Relaxed crystal structures

KFeCl4 (P-1), relaxed in r2SCAN+U+rVV10:
{"group": "P-1", "cell": {"a": 8.718, "b": 9.288, "c": 9.417, "alpha": 110.42, "beta": 93.2, "gamma": 105.9}, "sites": [["K", "2i", 0.1591, 0.0953, 0.331], ["K", "2i", 0.2579, 0.5968, 0.8859], ["Fe", "2i", 0.2532, 0.6519, 0.4141], ["Fe", "2i", 0.2987, 0.1109, 0.9179], ["Cl", "2i", 0.123, 0.8842, 0.9138], ["Cl", "2i", 0.1272, 0.5381, 0.1718], ["Cl", "2i", 0.1638, 0.2195, 0.7996], ["Cl", "2i", 0.1693, 0.8648, 0.5195], ["Cl", "2i", 0.1921, 0.4756, 0.5279], ["Cl", "2i", 0.3807, 0.2869, 0.1597], ["Cl", "2i", 0.479, 0.9223, 0.1677], ["Cl", "2i", 0.4844, 0.2713, 0.5726]]}

NaFeCl4 (P21/c), relaxed in r2SCAN+U+rVV10:
{"group": "P2_1/c", "cell": {"a": 7.828, "b": 6.15, "c": 6.727, "beta": 122.77}, "sites": [["Fe", "2a", 0, 0, 0], ["Na", "2b", 0.5, 0, 0], ["Cl", "4e", 0.3249, 0.133, 0.2326], ["Cl", "4e", 0.1081, 0.8198, 0.7627]]}

NaFe2Cl7 (C2/c), relaxed in r2SCAN+U+rVV10:
{"group": "C2/c", "cell": {"a": 22.021, "b": 6.077, "c": 6.574, "beta": 92.1}, "sites": [["Na", "4c", 0.25, 0.25, 0], ["Fe", "8f", 0.0985, 0.2636, 0.2948], ["Cl", "4e", 0, 0.1, 0.25], ["Cl", "8f", 0.1973, 0.3796, 0.3419], ["Cl", "8f", 0.1291, 0.0745, 0.9901], ["Cl", "8f", 0.067, 0.4197, 0.6086]]}

AgFe2Cl7 (C2/c), relaxed in r2SCAN+U+rVV10:
{"group": "C2/c", "cell": {"a": 21.783, "b": 6.049, "c": 6.568, "beta": 91.58}, "sites": [["Ag", "4c", 0.25, 0.25, 0], ["Fe", "8f", 0.0993, 0.2613, 0.2974], ["Cl", "4e", 0, 0.0975, 0.25], ["Cl", "8f", 0.2, 0.3837, 0.3336], ["Cl", "8f", 0.1309, 0.0725, 0.9864], ["Cl", "8f", 0.068, 0.4206, 0.6082]]}
